Relaxed point defects in Y2Si2O7 (P-1)

Each is one defect in a periodic cell, named by the atoms that it adds and removes. Nearby atoms may have rearranged, and its site needn't be the most stable one. Unless it was free, the lattice is the bulk crystal's, which may come from another functional.

Mn in place of one Y atom (MnO56Si16Y15, charge +4, atomic moments summing to 2 μB), loosely relaxed in r2SCAN:
88
Lattice="-6.3989 -6.6304 -0.0028 -6.8168 6.6374 0.0143 0.2058 0.9297 -11.9933" pbc="T T T"
O -7.796 0.335 -11.97
O -1.725 0.408 -11.949
O -4.961 1.391 -11.83
O -6.521 5.529 -11.092
O -6.232 -1.396 -10.884
O -8.562 2.88 -10.89
Y -3.96 -0.417 -10.825
O -7.948 -3.459 -10.706
Y -10.709 -0.427 -10.669
Si -0.791 0.065 -10.676
O -4.21 -2.859 -10.564
Y -6.296 3.05 -10.555
Mn -6.104 -3.289 -10.514
Si -7.339 -0.171 -10.503
O -4.151 3.923 -10.521
O -6.214 -5.333 -10.117
Si -9.825 2.877 -9.879
Si -2.911 3.161 -9.846
O -8.62 -0.754 -9.724
O -1.88 -0.591 -9.67
O -6.486 0.944 -9.682
O -3.529 1.613 -9.723
O -10.426 1.446 -9.441
O -5.904 -3.126 -8.55
O -4.507 -0.744 -8.417
O -9.355 3.505 -8.357
O -11.235 -0.805 -8.332
O -6.09 3.412 -8.254
O -9.079 -3.075 -8.246
Y -12.378 1.242 -7.854
Si -5.466 -1.82 -7.633
Y -2.308 -0.835 -7.558
O -1.405 1.286 -7.557
Y -8.976 -0.778 -7.535
Y -5.87 1.224 -7.535
O -8.101 1.261 -7.447
Si -5.711 4.751 -7.427
O -6.733 -0.968 -7.066
Si -9.16 2.409 -7.117
Si -2.454 2.396 -7.074
O -6.932 5.683 -6.867
O -3.818 1.63 -6.656
O -10.53 1.659 -6.672
O -4.541 -2.288 -6.319
O -4.728 4.342 -6.15
O -8.322 -3.387 -5.782
O -8.607 3.267 -5.825
O -9.254 -0.691 -5.299
O -2.658 -0.689 -5.349
O -6.131 -4.749 -5.052
O -6.358 1.912 -5.131
Si -4.035 -1.467 -4.972
Si -10.602 -1.469 -4.831
O -5.084 -0.321 -4.584
Si -7.606 2.814 -4.56
Si -7.355 -3.823 -4.504
O -11.637 -0.351 -4.353
Y -10.768 1.722 -4.407
Y -4.136 1.705 -4.385
Y -0.674 -0.285 -4.325
Y -7.321 -0.289 -4.235
O -3.839 -2.584 -3.759
O -8.494 1.72 -3.701
O -1.874 1.696 -3.68
O -3.965 4 -3.652
O -7.175 4.131 -3.724
O -6.971 -2.51 -3.647
O -2.41 -0.786 -2.57
O -9.035 -0.731 -2.485
Si -3.297 -2.106 -2.226
O -6.477 0.01 -2.165
O -11.062 1.771 -2.238
Si -9.796 -2.111 -2.146
O -4.29 1.527 -2.143
O -6.81 6.749 -1.993
O -8.781 -3.165 -1.466
O -9.087 3.481 -1.521
Y -2.126 1.201 -1.367
Y -7.101 4.506 -1.433
Y -6.812 -2.078 -1.334
Si -12.104 1.064 -1.258
Si -5.582 1.062 -1.296
O -4.513 -1.898 -1.166
Y -8.905 1.192 -1.247
O -11.095 -1.903 -1.123
O -6.654 2.27 -0.926
O -6.277 -4.503 -0.455
O -11.071 0.252 -0.25

Mn in place of one Y atom (MnO56Si16Y15, charge +2, atomic moments summing to 2.1 μB), loosely relaxed in r2SCAN:
88
Lattice="-6.3989 -6.6304 -0.0028 -6.8168 6.6374 0.0143 0.2058 0.9297 -11.9933" pbc="T T T"
O -7.825 0.307 -11.986
O -1.831 0.486 -11.869
O -4.976 1.4 -11.88
O -6.519 5.601 -11.172
O -6.241 -1.394 -10.883
O -8.547 2.881 -10.862
Y -10.684 -0.401 -10.767
Y -3.952 -0.305 -10.802
O -8.004 -3.457 -10.661
Si -0.809 0.084 -10.684
Y -6.249 3.023 -10.585
Mn -6.142 -3.286 -10.499
O -4.236 -2.853 -10.536
Si -7.353 -0.178 -10.52
O -4.162 3.968 -10.52
O -6.241 -5.306 -10.115
Si -9.837 2.873 -9.889
Si -3 3.088 -9.814
O -8.629 -0.744 -9.731
O -1.818 -0.648 -9.656
O -6.492 0.931 -9.707
O -3.622 1.606 -9.574
O -10.423 1.439 -9.415
O -5.919 -3.128 -8.51
O -4.516 -0.756 -8.373
O -9.38 3.515 -8.354
O -11.247 -0.802 -8.33
O -6.099 3.414 -8.262
O -9.096 -3.044 -8.226
Y -12.353 1.241 -7.877
Si -5.48 -1.83 -7.595
Y -2.31 -0.784 -7.575
Y -8.998 -0.732 -7.576
Y -5.818 1.222 -7.599
O -8.071 1.281 -7.462
O -1.37 1.307 -7.538
Si -5.725 4.752 -7.435
Si -9.143 2.419 -7.135
Si -2.444 2.407 -7.088
O -6.74 -0.958 -7.045
O -6.941 5.684 -6.869
O -10.5 1.647 -6.666
O -3.791 1.615 -6.646
O -4.561 -2.309 -6.278
O -4.759 4.329 -6.15
O -8.579 3.288 -5.856
O -8.315 -3.396 -5.778
O -9.261 -0.715 -5.327
O -2.654 -0.696 -5.344
O -6.344 1.893 -5.152
O -6.125 -4.76 -5.046
Si -4.023 -1.48 -4.947
Si -10.603 -1.486 -4.84
O -5.076 -0.336 -4.57
Si -7.593 2.801 -4.598
Si -7.348 -3.833 -4.506
O -11.638 -0.366 -4.354
Y -10.767 1.714 -4.393
Y -4.132 1.691 -4.396
Y -7.329 -0.299 -4.256
Y -0.683 -0.298 -4.289
O -8.5 1.711 -3.761
O -7.138 4.11 -3.766
O -3.799 -2.588 -3.741
O -6.954 -2.515 -3.664
O -1.864 1.685 -3.683
O -3.952 3.974 -3.68
O -2.334 -0.811 -2.553
O -9.102 -0.727 -2.502
O -11.111 1.798 -2.252
Si -3.253 -2.117 -2.181
O -6.536 0.023 -2.204
O -4.302 1.505 -2.183
Si -9.811 -2.14 -2.143
O -6.778 6.742 -1.92
O -8.728 -3.166 -1.509
O -9.031 3.452 -1.531
Y -7.048 4.46 -1.471
Y -2.132 1.19 -1.368
Y -6.748 -2.069 -1.334
Si -5.603 1.043 -1.341
O -4.495 -1.882 -1.172
Si -12.08 1.087 -1.192
Y -8.929 1.203 -1.212
O -4.698 4.606 -1.148
O -6.661 2.254 -0.936
O -6.31 -4.491 -0.429
O -11.007 0.415 -0.175

Mn in place of one Y atom (MnO56Si16Y15, atomic moments summing to 3.9 μB), loosely relaxed in r2SCAN:
88
Lattice="-6.3989 -6.6304 -0.0028 -6.8168 6.6374 0.0143 0.2058 0.9297 -11.9933" pbc="T T T"
O -4.933 1.454 -11.955
O -6.337 -1.341 -11.015
O -6.549 5.282 -11.003
O -8.232 -3.821 -10.855
O -8.451 2.797 -10.798
Y -10.811 -0.309 -10.727
Y -4.19 -0.312 -10.695
Y -5.925 -3.61 -10.636
Si -7.417 -0.155 -10.609
Si -0.79 -0.16 -10.587
Y -6.153 3.003 -10.611
O -3.955 -2.578 -10.466
O -4.169 4.08 -10.472
Si -3.112 3.003 -9.891
O -6.176 -5.762 -9.824
O -8.699 -0.653 -9.778
Si -9.728 2.981 -9.842
O -2.047 -0.643 -9.715
O -6.497 0.872 -9.745
O -3.967 1.673 -9.493
O -10.567 1.64 -9.426
O -5.832 -3.209 -8.271
O -8.99 -3.138 -8.322
O -4.526 -0.762 -8.329
O -9.28 3.485 -8.265
O -11.1 -0.79 -8.161
O -6.074 3.439 -8.245
Y -5.739 1.224 -7.701
Y -8.841 -0.889 -7.612
Y -12.306 1.223 -7.639
Si -5.419 -1.86 -7.49
Y -2.278 -0.9 -7.544
O -1.372 1.194 -7.507
O -8.074 1.22 -7.393
Si -5.661 4.741 -7.386
Si -2.402 2.354 -7.128
Si -9.067 2.415 -7.013
O -6.663 -0.953 -6.941
O -6.888 5.692 -6.872
O -3.788 1.664 -6.642
O -10.417 1.763 -6.333
O -4.416 -2.242 -6.237
O -4.792 4.24 -6.066
O -8.203 -3.417 -5.868
O -8.376 3.414 -5.919
O -9.172 -0.869 -5.397
O -2.599 -0.652 -5.314
O -6.007 -4.722 -5.027
O -6.379 1.888 -4.966
Si -10.561 -1.473 -4.85
Si -3.958 -1.441 -4.88
Si -7.641 2.848 -4.551
Si -7.286 -3.816 -4.538
O -11.545 -0.252 -4.527
O -5.029 -0.3 -4.538
Mn -10.765 1.667 -4.383
Y -4.135 1.758 -4.391
Y -7.309 -0.262 -4.32
Y -0.634 -0.281 -4.296
O -8.721 1.749 -3.922
O -3.785 -2.577 -3.716
O -6.945 -2.467 -3.73
O -1.833 1.724 -3.731
O -7.212 4.133 -3.68
O -4.026 4.029 -3.639
O -2.438 -0.755 -2.494
O -9.124 -0.719 -2.511
O -10.999 1.62 -2.528
Si -3.312 -2.095 -2.152
O -6.607 0.092 -2.248
O -4.337 1.555 -2.223
O -6.732 6.653 -2.192
Si -9.917 -2.081 -2.084
O -8.834 -3.133 -1.498
Si -12.158 1.114 -1.498
O -9.104 3.453 -1.505
Y -6.852 -2.059 -1.402
Si -5.634 1.083 -1.393
Y -7.117 4.524 -1.369
Y -8.891 1.219 -1.263
Y -2.184 1.229 -1.308
O -4.579 -1.889 -1.174
O -4.789 4.722 -1.103
O -6.421 -4.381 -1.002
O -6.709 2.267 -0.97
O -11.376 0.688 -0.136
O -8.133 -0.55 -0.048
O -1.522 -0.556 -0.023

Mn in place of one Y atom (MnO56Si16Y15, charge -2, atomic moments summing to 4 μB), loosely relaxed in r2SCAN:
88
Lattice="-6.3989 -6.6304 -0.0028 -6.8168 6.6374 0.0143 0.2058 0.9297 -11.9933" pbc="T T T"
O -11.449 1.502 -11.962
O -4.78 1.497 -11.985
O -6.345 -1.349 -11.036
O -6.558 5.282 -11.019
O -8.206 -3.79 -10.786
Y -10.847 -0.273 -10.683
Y -4.208 -0.304 -10.694
O -8.386 2.852 -10.726
Y -5.904 -3.645 -10.618
Si -0.806 -0.166 -10.591
Si -7.407 -0.148 -10.624
Y -6.117 2.999 -10.618
O -3.937 -2.552 -10.47
O -4.151 4.101 -10.478
O -6.215 -5.786 -9.793
O -8.687 -0.601 -9.764
O -6.421 0.855 -9.8
Si -9.695 3.034 -9.818
Si -3.097 3.046 -9.847
O -2.073 -0.655 -9.736
O -10.546 1.686 -9.472
O -3.951 1.703 -9.48
O -5.865 -3.186 -8.285
O -9.047 -3.049 -8.264
O -11.179 -0.781 -8.26
O -4.566 -0.769 -8.282
O -6.056 3.433 -8.272
O -9.279 3.555 -8.226
Y -5.747 1.243 -7.685
Y -2.329 -0.775 -7.572
Y -8.988 -0.644 -7.579
Y -12.338 1.254 -7.623
O -1.426 1.273 -7.602
Si -5.481 -1.862 -7.457
O -7.976 1.324 -7.485
Si -5.687 4.754 -7.431
Si -2.443 2.402 -7.116
Si -9.076 2.41 -7.026
O -6.734 -0.955 -6.923
O -6.945 5.654 -6.91
O -3.788 1.583 -6.696
O -10.365 1.541 -6.65
O -4.514 -2.288 -6.178
O -4.743 4.323 -6.135
O -8.489 3.27 -5.772
O -8.413 -3.503 -5.718
O -6.196 -4.741 -5.489
O -9.164 -0.826 -5.362
O -2.581 -0.744 -5.331
O -6.242 1.974 -5.195
Si -3.964 -1.463 -4.864
Si -10.578 -1.409 -4.856
O -4.978 -0.261 -4.557
Si -7.247 -3.911 -4.517
O -11.635 -0.279 -4.515
Y -4.048 1.83 -4.466
Si -7.505 2.795 -4.528
Y -7.256 -0.291 -4.331
Y -0.636 -0.322 -4.272
Mn -11.428 1.881 -4.155
O -6.951 -2.484 -3.792
O -3.832 -2.573 -3.662
O -1.814 1.641 -3.693
O -7.11 4.128 -3.698
O -4.031 4.059 -3.662
O -8.231 1.655 -3.638
O -9.012 -0.793 -2.519
O -2.444 -0.772 -2.496
O -4.307 1.571 -2.298
O -6.471 -0.014 -2.22
O -10.886 1.547 -2.247
Si -9.891 -2.098 -2.106
Si -3.297 -2.112 -2.115
O -6.752 6.626 -2.143
O -8.841 -3.176 -1.509
O -9.043 3.471 -1.495
Y -6.855 -2.115 -1.42
Si -12.184 1.091 -1.418
Si -5.555 1.06 -1.422
Y -8.777 1.22 -1.444
Y -7.072 4.524 -1.366
Y -2.17 1.201 -1.321
O -11.149 -1.894 -1.122
O -4.549 -1.924 -1.116
O -6.459 -4.385 -0.969
O -6.635 2.236 -0.986
O -8.108 -0.525 -0.061
O -1.564 -0.565 -0.016

Mn in place of one Y atom (MnO56Si16Y15, charge -1, atomic moments summing to 4.8 μB), loosely relaxed in r2SCAN:
88
Lattice="-6.3989 -6.6304 -0.0028 -6.8168 6.6374 0.0143 0.2058 0.9297 -11.9933" pbc="T T T"
O -4.929 1.438 -11.916
O -6.306 -1.273 -11.001
O -6.552 5.308 -11.04
O -1.875 2.8 -10.851
O -8.509 2.854 -10.865
Y -4.145 -0.374 -10.712
Y -10.791 -0.326 -10.734
Si -7.415 -0.13 -10.592
Si -0.794 -0.124 -10.635
Y -6.204 3.008 -10.62
Mn -6.164 -3.378 -10.505
O -4.088 -2.654 -10.462
O -4.209 4.033 -10.477
O -6.169 -5.674 -9.979
Si -9.799 2.957 -9.895
Si -3.141 2.978 -9.875
O -8.671 -0.704 -9.767
O -2.008 -0.641 -9.71
O -6.545 0.932 -9.728
O -3.945 1.623 -9.453
O -10.436 1.543 -9.412
O -9.028 -3.117 -8.316
O -11.126 -0.816 -8.276
O -4.519 -0.789 -8.271
O -9.246 3.516 -8.336
O -5.867 -3.208 -8.238
O -6.066 3.414 -8.249
Y -12.315 1.239 -7.859
Y -5.718 1.213 -7.691
Y -2.258 -0.876 -7.569
Y -8.887 -0.832 -7.604
Si -5.444 -1.879 -7.453
O -1.383 1.227 -7.531
O -8.006 1.227 -7.433
Si -5.658 4.746 -7.442
Si -9.063 2.387 -7.146
Si -2.418 2.375 -7.13
O -6.684 -0.961 -6.915
O -6.897 5.672 -6.935
O -10.435 1.67 -6.664
O -3.78 1.663 -6.614
O -4.466 -2.3 -6.169
O -4.73 4.312 -6.135
O -8.263 -3.37 -5.858
O -8.507 3.298 -5.881
O -9.221 -0.726 -5.353
O -2.585 -0.672 -5.333
O -6.308 1.933 -5.079
O -6.115 -4.723 -5.035
Si -10.58 -1.452 -4.853
Si -3.952 -1.42 -4.881
Si -7.572 2.84 -4.575
Si -7.351 -3.792 -4.537
O -11.62 -0.305 -4.467
O -5.017 -0.283 -4.539
Y -10.744 1.789 -4.428
Y -4.119 1.76 -4.363
Y -7.299 -0.254 -4.266
Y -0.665 -0.24 -4.214
O -8.502 1.738 -3.79
O -3.776 -2.552 -3.7
O -6.965 -2.463 -3.718
O -1.877 1.752 -3.707
O -3.983 4.024 -3.677
O -7.17 4.161 -3.743
O -9.172 -0.683 -2.511
O -2.424 -0.716 -2.542
O -11.055 1.771 -2.322
O -6.505 -0.012 -2.23
O -4.326 1.555 -2.189
Si -9.896 -2.083 -2.102
Si -3.264 -2.058 -2.133
O -6.722 6.681 -2.074
O -8.79 -3.115 -1.516
O -9.047 3.489 -1.532
Si -5.621 1.045 -1.367
Y -7.068 4.486 -1.379
Y -6.797 -2.1 -1.332
Si -12.129 1.118 -1.314
Y -9.019 1.237 -1.178
Y -2.143 1.245 -1.221
O -4.518 -1.872 -1.143
O -4.789 4.613 -1.146
O -6.712 2.219 -0.971
O -6.408 -4.427 -0.773
O -11.14 0.527 -0.169
O -8.142 -0.555 -0.038
O -1.671 -0.638 -0.047

Mn in place of one Y atom (MnO56Si16Y15, charge +1, atomic moments summing to 2.9 μB), loosely relaxed in r2SCAN:
88
Lattice="-6.3989 -6.6304 -0.0028 -6.8168 6.6374 0.0143 0.2058 0.9297 -11.9933" pbc="T T T"
O -1.853 0.496 -11.855
O -4.973 1.406 -11.89
O -6.523 5.605 -11.19
O -6.25 -1.4 -10.885
Y -10.682 -0.394 -10.832
Y -3.958 -0.277 -10.782
O -8.546 2.871 -10.844
O -8.018 -3.461 -10.651
Si -0.814 0.079 -10.688
Y -6.227 3.013 -10.598
Mn -6.156 -3.293 -10.5
O -4.246 -2.847 -10.517
Si -7.36 -0.182 -10.529
O -4.165 3.984 -10.507
O -6.245 -5.313 -10.121
Si -9.849 2.863 -9.887
Si -3.025 3.067 -9.808
O -8.64 -0.736 -9.744
O -1.804 -0.665 -9.656
O -6.493 0.92 -9.716
O -3.648 1.602 -9.537
O -10.428 1.432 -9.398
O -5.929 -3.138 -8.5
O -4.523 -0.764 -8.355
O -11.257 -0.808 -8.326
O -6.106 3.407 -8.261
O -9.388 3.518 -8.346
O -9.096 -3.038 -8.223
Y -12.338 1.234 -7.897
Si -5.49 -1.841 -7.588
Y -2.309 -0.772 -7.589
Y -9.014 -0.717 -7.601
Y -5.802 1.218 -7.62
O -8.063 1.284 -7.462
O -1.358 1.307 -7.538
Si -5.733 4.745 -7.435
O -6.75 -0.961 -7.051
Si -9.143 2.417 -7.14
Si -2.439 2.407 -7.099
O -6.95 5.672 -6.865
O -10.494 1.637 -6.662
O -3.782 1.61 -6.643
O -4.578 -2.324 -6.268
O -4.769 4.318 -6.15
O -8.582 3.282 -5.858
O -8.305 -3.401 -5.785
O -2.658 -0.706 -5.351
O -9.267 -0.726 -5.342
O -6.344 1.887 -5.154
O -6.126 -4.774 -5.043
Si -4.027 -1.487 -4.947
Si -10.604 -1.499 -4.842
O -5.082 -0.342 -4.579
Si -7.596 2.792 -4.605
Si -7.348 -3.842 -4.511
O -11.64 -0.379 -4.356
Y -10.771 1.705 -4.384
Y -4.134 1.685 -4.395
Y -7.342 -0.312 -4.252
Y -0.69 -0.305 -4.276
O -8.504 1.701 -3.773
O -7.14 4.103 -3.779
O -3.793 -2.591 -3.742
O -6.946 -2.523 -3.678
O -1.869 1.678 -3.692
O -3.944 3.957 -3.695
O -2.337 -0.807 -2.558
O -9.108 -0.745 -2.507
O -11.146 1.817 -2.27
Si -3.246 -2.118 -2.175
O -6.529 0.001 -2.217
O -4.307 1.487 -2.194
Si -9.837 -2.155 -2.132
O -6.782 6.743 -1.914
O -8.722 -3.176 -1.523
O -9.021 3.449 -1.538
Y -6.995 4.436 -1.482
Si -5.609 1.026 -1.351
Y -2.135 1.195 -1.363
Y -6.756 -2.083 -1.34
O -4.494 -1.881 -1.177
Si -12.075 1.086 -1.185
Y -8.961 1.196 -1.197
O -4.734 4.55 -1.184
O -6.681 2.223 -0.945
O -6.32 -4.492 -0.426
O -10.989 0.457 -0.178
O -8.032 -0.628 -0.003

Mn in place of one Y atom (MnO56Si16Y15, charge +3, atomic moments summing to 1.1 μB), loosely relaxed in r2SCAN:
88
Lattice="-6.3989 -6.6304 -0.0028 -6.8168 6.6374 0.0143 0.2058 0.9297 -11.9933" pbc="T T T"
O -8.202 0.309 -11.88
O -1.234 0.276 -11.925
O -5.146 1.293 -11.769
O -11.42 1.431 -11.792
O -3.635 -0.741 -11.288
Y -10.542 -0.536 -11.014
O -6.298 5.311 -11.024
O -8.148 -3.873 -10.855
O -6.243 -1.15 -10.908
O -8.305 2.982 -10.874
Y -5.929 -3.658 -10.559
O -4.075 3.914 -10.553
O -3.926 -2.688 -10.485
Si -7.491 -0.114 -10.496
Y -6.118 3.081 -10.543
Si -7.436 6.388 -10.533
Mn -4.802 0.091 -10.383
Si -9.231 3.899 -9.97
Si -3.035 2.87 -9.918
O -6.525 0.935 -9.663
O -8.518 5.415 -9.671
O -6.293 -5.763 -9.629
O -8.678 -0.731 -9.631
O -3.869 1.472 -9.561
O -4.638 -0.749 -8.545
O -5.844 -3.261 -8.281
O -2.698 3.357 -8.329
O -9.278 3.46 -8.347
O -11.166 -0.736 -8.194
O -6.078 3.428 -8.237
Si -5.466 -1.857 -7.593
Y -5.723 -5.481 -7.483
Y -8.945 -1.026 -7.49
O -8.179 1.137 -7.459
O -1.557 1.109 -7.46
Y -5.941 1.269 -7.451
Y -2.341 -0.941 -7.432
Si -5.678 4.766 -7.415
Si -2.553 2.292 -7.07
Si -9.143 2.361 -7.119
O -6.687 -0.987 -6.959
O -6.949 5.616 -6.816
O -3.915 1.595 -6.562
O -10.556 1.762 -6.639
O -4.342 -2.111 -6.384
O -4.686 4.279 -6.171
O -8.308 -3.414 -5.871
O -8.496 3.25 -5.885
O -9.27 -0.721 -5.291
O -2.633 -0.648 -5.258
O -6.128 -4.794 -5.121
O -6.34 1.828 -5.12
Si -3.976 -1.487 -4.895
Si -10.6 -1.542 -4.832
Si -7.366 -3.872 -4.557
Si -7.571 2.773 -4.571
O -11.652 -0.412 -4.425
O -5.07 -0.42 -4.439
Y -10.717 1.607 -4.341
Y -4.108 1.599 -4.274
Y -7.333 -0.361 -4.219
Y -0.675 -0.345 -4.205
O -3.719 -2.684 -3.787
O -6.95 -2.56 -3.727
O -8.488 1.68 -3.744
O -1.877 1.673 -3.718
O -3.975 3.919 -3.677
O -7.14 4.07 -3.726
O -8.995 -0.839 -2.52
O -2.332 -0.846 -2.512
Si -3.225 -2.169 -2.204
O -10.87 1.474 -2.154
Si -9.84 -2.176 -2.146
O -6.636 0.025 -2.111
O -4.243 1.324 -2.057
O -6.744 6.695 -2.084
O -8.822 -3.237 -1.472
O -9.037 3.425 -1.493
Y -6.876 -2.16 -1.381
O -4.627 -1.928 -1.43
Y -7.051 4.503 -1.377
Si -12.13 1.046 -1.257
Si -5.6 0.965 -1.292
Y -2.054 1.123 -1.257
Y -8.751 1.202 -1.291
O -4.722 4.696 -1.194
O -6.362 -4.367 -0.867
O -6.562 2.245 -0.921

Mn in place of one Y atom (MnO56Si16Y15, charge -4, atomic moments summing to 4 μB), relaxed in r2SCAN:
88
Lattice="-6.3989 -6.6304 -0.0028 -6.8168 6.6374 0.0143 0.2058 0.9297 -11.9933" pbc="T T T"
O -1.4 0.371 -11.965
O -11.361 1.562 -11.958
O -6.325 -1.327 -11.001
O -6.558 5.272 -11.025
O -8.17 -3.75 -10.765
Y -4.183 -0.301 -10.701
Y -10.845 -0.249 -10.678
O -8.351 2.898 -10.683
Y -5.881 -3.634 -10.595
Si -0.805 -0.182 -10.575
Si -7.397 -0.132 -10.609
Y -6.09 2.974 -10.634
O -4.14 4.116 -10.508
O -3.922 -2.558 -10.445
Si -3.089 3.063 -9.861
O -8.678 -0.612 -9.763
O -12.972 0.828 -9.819
Si -9.666 3.042 -9.783
O -2.064 -0.689 -9.719
O -6.46 0.885 -9.75
O -10.486 1.674 -9.456
O -3.953 1.719 -9.548
O -5.846 -3.186 -8.269
O -9.105 -3.015 -8.271
O -11.137 -0.783 -8.264
O -4.603 -0.736 -8.349
O -5.967 3.378 -8.308
O -9.285 3.56 -8.19
O -1.517 1.348 -7.936
Y -8.955 -0.728 -7.581
Y -12.453 1.209 -7.556
Y -5.783 1.248 -7.621
Si -5.449 -1.849 -7.471
Y -2.357 -0.698 -7.528
Si -5.672 4.729 -7.489
O -8.072 1.3 -7.414
O -7.005 5.561 -7.151
Si -2.412 2.405 -7.145
Si -9.144 2.431 -6.963
O -6.706 -0.957 -6.911
O -3.75 1.54 -6.726
O -10.494 1.679 -6.524
O -4.347 -2.159 -6.278
O -4.791 4.354 -6.137
O -8.366 -3.525 -5.755
O -6.727 -5.445 -5.709
O -8.479 3.279 -5.738
O -9.183 -0.827 -5.385
O -2.576 -0.65 -5.265
O -6.192 2.002 -5.254
Si -3.938 -1.431 -4.86
Si -10.582 -1.425 -4.844
O -4.992 -0.263 -4.558
Si -6.951 -3.94 -4.53
Y -3.861 1.79 -4.462
Si -7.446 2.783 -4.536
O -11.591 -0.29 -4.429
Y -7.261 -0.369 -4.323
Mn -11.498 1.902 -4.337
Y -0.618 -0.258 -4.18
O -3.791 -2.531 -3.665
O -8.182 1.635 -3.656
O -4.006 4.027 -3.665
O -7.07 4.096 -3.668
O -7.163 -2.421 -3.632
O -1.778 1.721 -3.598
O -9.102 -0.761 -2.479
O -2.429 -0.765 -2.439
O -10.886 1.581 -2.286
O -4.304 1.553 -2.301
O -6.493 -0.01 -2.219
Si -9.921 -2.103 -2.094
Si -3.296 -2.105 -2.112
O -6.75 6.642 -2.027
Y -8.794 1.218 -1.477
O -9.052 3.467 -1.488
O -8.887 -3.148 -1.417
Y -6.875 -2.107 -1.435
Si -12.14 1.126 -1.412
Si -5.564 1.059 -1.438
Y -7.085 4.518 -1.369
Y -2.129 1.235 -1.344
O -4.55 -1.927 -1.115
O -4.799 4.725 -1.128
O -6.633 2.24 -0.997
O -6.422 -4.357 -0.939
O -8.096 -0.492 -0.037
O -5.024 0.548 -0.002

Mn in place of one Y atom (MnO56Si16Y15, charge -3, atomic moments summing to 4.7 μB), loosely relaxed in r2SCAN:
88
Lattice="-6.3989 -6.6304 -0.0028 -6.8168 6.6374 0.0143 0.2058 0.9297 -11.9933" pbc="T T T"
O -11.4 1.525 -11.963
O -4.84 1.477 -11.975
O -6.346 -1.338 -11.018
O -6.559 5.26 -11.03
O -8.196 -3.784 -10.772
Y -10.855 -0.271 -10.67
Y -4.226 -0.307 -10.692
O -8.381 2.873 -10.671
Y -5.912 -3.651 -10.607
Si -0.796 -0.178 -10.613
Si -7.407 -0.135 -10.617
Y -6.122 2.976 -10.623
O -4.156 4.096 -10.481
O -3.952 -2.569 -10.437
Si -3.103 3.036 -9.851
O -2.082 -0.668 -9.785
O -8.697 -0.614 -9.784
O -12.988 0.816 -9.81
Si -9.698 3.03 -9.775
O -6.456 0.857 -9.741
O -3.967 1.697 -9.51
O -10.523 1.667 -9.427
O -5.873 -3.189 -8.268
O -9.073 -3.04 -8.271
O -4.572 -0.756 -8.292
O -6.009 3.393 -8.282
O -11.139 -0.794 -8.233
O -9.308 3.564 -8.185
O -1.477 1.305 -7.843
Y -8.933 -0.762 -7.593
Y -2.334 -0.718 -7.597
Y -12.4 1.197 -7.6
Y -5.771 1.254 -7.614
Si -5.472 -1.858 -7.462
O -8.091 1.292 -7.417
Si -5.674 4.726 -7.448
Si -2.382 2.406 -7.125
Si -9.14 2.433 -6.959
O -6.982 5.587 -7.04
O -6.722 -0.942 -6.931
O -3.741 1.593 -6.691
O -10.502 1.733 -6.464
O -4.514 -2.252 -6.182
O -4.781 4.32 -6.113
O -8.272 -3.495 -5.77
O -8.456 3.298 -5.756
O -6.525 -5.283 -5.624
O -9.197 -0.809 -5.392
O -2.6 -0.712 -5.349
O -6.207 1.984 -5.234
Si -3.97 -1.441 -4.864
Si -10.583 -1.423 -4.841
Si -7.011 -3.935 -4.478
O -4.982 -0.242 -4.544
Si -7.46 2.79 -4.538
O -11.612 -0.297 -4.441
Y -3.928 1.812 -4.447
Y -7.276 -0.326 -4.331
Y -0.659 -0.323 -4.277
Mn -11.389 1.882 -4.349
O -3.791 -2.535 -3.665
O -7.156 -2.392 -3.689
O -8.215 1.656 -3.662
O -4.001 4.037 -3.657
O -7.063 4.107 -3.686
O -1.771 1.676 -3.641
O -2.416 -0.762 -2.486
O -9.086 -0.749 -2.488
O -10.886 1.585 -2.283
O -4.293 1.558 -2.278
O -6.492 0.012 -2.227
Si -9.903 -2.091 -2.092
Si -3.283 -2.097 -2.118
O -6.733 6.675 -2.147
Y -8.783 1.237 -1.473
O -9.033 3.488 -1.486
O -8.857 -3.142 -1.444
Y -6.852 -2.094 -1.448
Si -12.144 1.114 -1.417
Si -5.565 1.068 -1.422
Y -2.113 1.23 -1.367
Y -7.056 4.543 -1.384
O -4.533 -1.904 -1.115
O -4.775 4.731 -1.117
O -6.421 -4.359 -0.959
O -6.632 2.256 -0.994
O -8.085 -0.482 -0.048
O -1.511 -0.534 -0.033
